Relaxed point defects in Ag3VO4 (I-42m)

Each is one defect in a periodic cell, named by the atoms that it adds and removes. Nearby atoms may have rearranged, and its site needn't be the most stable one. Unless it was free, the lattice is the bulk crystal's, which may come from another functional.

One interstitial H atom (Ag24HO32V8, charge +1), loosely relaxed in r2SCAN:
65
Lattice="-9.9459 0 0 0 -9.9459 0 -4.973 -4.973 9.8145" pbc="T T T"
V -7.3 -7.418 0.102
V -2.494 -2.607 0.172
Ag -4.97 -10.072 0.476
Ag -5.036 -4.959 0.451
O -8.565 -1.43 0.84
O -1.505 -8.487 0.872
O -3.513 -6.539 0.882
O -6.518 -3.376 0.942
O -8.173 -6.262 1.032
O -6.389 -8.475 1.138
O -1.446 -3.647 1.083
O -3.444 -1.599 1.218
Ag -10.198 -6.778 1.637
Ag -7.571 -10.111 2.406
Ag -9.839 -2.494 2.44
Ag -2.521 -9.767 2.477
Ag -4.961 -7.192 2.496
Ag -2.545 -5.101 2.481
Ag -7.046 -4.904 2.537
Ag -5.164 -2.386 2.588
H -9.485 -7.985 3.835
O -8.914 -4.157 3.842
O -3.992 -3.995 3.814
O -11.011 -10.978 3.871
O -10.601 -6.424 3.877
O -4.108 -8.871 3.957
O -9.01 -8.841 3.985
O -6.135 -10.817 4.066
O -6.016 -6.063 4.142
Ag -2.521 -7.424 4.406
Ag -7.502 -2.585 4.475
V -10.054 -10.037 4.935
V -9.848 -5.186 4.864
V -4.927 -4.95 4.926
V -5.008 -9.901 5.013
Ag -12.432 -12.529 5.245
Ag -7.336 -7.481 5.699
O -11.013 -4.212 5.68
O -9.02 -11.079 5.832
O -3.916 -10.967 5.82
O -11.054 -9.097 5.937
O -3.81 -5.896 5.865
O -5.888 -3.864 5.882
O -8.867 -5.971 6.05
O -5.863 -8.989 6.214
Ag -10.097 -12.702 7.249
Ag -7.845 -9.878 7.342
Ag -4.804 -12.44 7.406
Ag -9.958 -7.652 7.398
Ag -4.917 -7.06 7.384
Ag -7.179 -4.91 7.396
Ag -12.452 -4.786 7.449
Ag -12.431 -10.182 7.503
O -6.602 -11.5 8.607
O -13.474 -8.457 8.705
O -11.445 -6.438 8.732
O -8.556 -13.587 8.762
O -11.211 -11.522 8.851
O -6.515 -6.577 8.949
O -13.394 -13.354 8.992
O -8.533 -8.537 9.011
Ag -5.12 -9.931 9.139
Ag -5.029 -4.942 9.398
V -7.54 -12.526 9.664
V -12.493 -7.413 9.7

One interstitial H atom (Ag24HO32V8, atomic moments summing to 0.8 μB), relaxed in r2SCAN:
65
Lattice="-9.9459 0 0 0 -9.9459 0 -4.973 -4.973 9.8145" pbc="T T T"
V -2.455 -7.432 0.009
V -7.442 -2.506 0.26
Ag -4.895 -9.888 0.666
O -8.555 -6.452 0.766
O -1.489 -3.622 0.782
O -1.362 -8.369 0.979
O -3.406 -6.344 0.974
O -6.444 -8.296 1.08
O -3.335 -1.516 1.121
O -6.488 -3.654 1.153
O -8.516 -1.596 1.261
Ag -7.622 -9.773 2.416
Ag -2.481 -9.665 2.466
Ag -4.65 -7.48 2.481
Ag -9.901 -7.178 2.468
Ag -7.606 -5.218 2.484
Ag -2.241 -4.966 2.49
Ag -10.24 -2.613 2.466
Ag -4.894 -2.637 2.453
O -5.856 -10.803 3.685
O -11.048 -10.924 3.916
O -9.111 -8.903 3.945
O -5.943 -6.083 3.892
O -3.934 -4.126 3.946
O -9.018 -4.028 3.889
O -3.847 -8.832 4.148
O -11.018 -6.057 4.103
Ag -7.408 -2.441 4.2
Ag -7.548 -7.456 4.543
Ag -2.497 -2.567 4.559
V -9.948 -10.049 4.942
V -4.979 -9.944 4.905
V -5.072 -4.992 4.931
V -9.956 -4.985 4.996
Ag -12.503 -7.541 5.46
O -8.809 -11.124 5.682
O -6.155 -3.87 5.681
O -4.091 -11.075 5.867
O -6.106 -9.043 5.859
O -8.889 -5.941 5.976
O -10.918 -3.927 5.978
O -10.825 -9.229 6.176
O -4.245 -5.874 6.157
H -11.586 -6.623 6.669
Ag -4.999 -12.68 7.342
Ag -12.692 -9.984 7.341
Ag -7.713 -9.953 7.349
Ag -9.712 -12.409 7.356
Ag -5.037 -7.711 7.351
Ag -7.438 -4.744 7.371
Ag -10.142 -7.296 7.455
Ag -12.272 -5.181 7.455
O -13.27 -13.555 8.729
O -6.503 -11.472 8.677
O -11.412 -11.437 8.724
O -8.56 -8.286 8.717
O -6.448 -6.426 8.795
O -13.354 -8.35 8.901
O -8.502 -13.483 8.986
Ag -4.972 -9.946 9.231
O -11.333 -6.366 9.299
Ag -9.941 -9.92 9.514
Ag -4.946 -4.955 9.45
V -12.396 -12.423 9.744
V -7.449 -7.443 9.773

One interstitial H atom (Ag24HO32V8, charge -1), relaxed in r2SCAN:
65
Lattice="-9.9459 0 0 0 -9.9459 0 -4.973 -4.973 9.8145" pbc="T T T"
V -2.32 -7.606 0.074
V -7.304 -7.275 0.125
V -2.617 -2.618 0.06
Ag -4.975 -5.019 0.584
O -8.701 -1.194 0.637
O -1.173 -8.702 0.797
O -1.494 -3.504 1.048
O -3.588 -1.537 1.002
O -6.401 -8.365 1.122
O -8.351 -6.275 1.087
O -6.806 -3.108 1.158
O -3.099 -6.852 1.375
Ag -7.523 -10.046 2.315
Ag -2.437 -9.965 2.288
Ag -9.684 -2.513 2.262
Ag -9.8 -7.555 2.351
H -4.79 -4.815 2.364
Ag -2.789 -4.8 2.523
Ag -4.845 -2.873 2.518
Ag -5.113 -7.114 2.63
Ag -7.016 -5.02 2.608
O -5.795 -11.038 3.629
O -10.853 -10.992 3.741
O -11.001 -5.902 3.735
O -3.969 -8.907 3.799
O -8.844 -4.108 3.761
O -8.878 -8.964 3.903
Ag -2.394 -7.508 4.143
Ag -2.445 -2.479 4.333
Ag -7.435 -2.442 4.436
O -5.928 -6.04 4.567
V -4.915 -10.028 4.731
O -3.88 -4.065 4.703
V -9.904 -10.013 4.829
V -9.946 -4.98 4.771
Ag -7.564 -7.571 5.398
V -5.108 -4.888 5.568
O -3.875 -10.961 5.738
O -6.052 -9.196 5.736
O -10.841 -3.849 5.718
O -8.911 -11.05 5.814
O -10.963 -9.062 5.806
O -9.12 -6.05 5.849
O -6.271 -3.704 6.119
O -4.359 -5.7 6.917
Ag -12.403 -10.134 7.349
Ag -5.218 -7.848 7.33
Ag -12.194 -4.654 7.312
Ag -10.036 -12.408 7.388
Ag -4.857 -12.241 7.386
Ag -7.613 -9.959 7.385
Ag -9.949 -7.721 7.376
Ag -7.675 -5.063 7.386
O -13.404 -8.452 8.72
O -6.708 -6.675 8.719
O -11.418 -6.442 8.692
O -13.234 -13.152 8.834
O -8.472 -13.412 8.914
O -6.485 -11.395 8.891
O -11.19 -11.231 8.984
O -8.632 -8.701 8.992
Ag -5.069 -4.894 9.005
Ag -9.985 -4.961 9.394
Ag -4.931 -9.935 9.49
V -12.571 -7.281 9.707
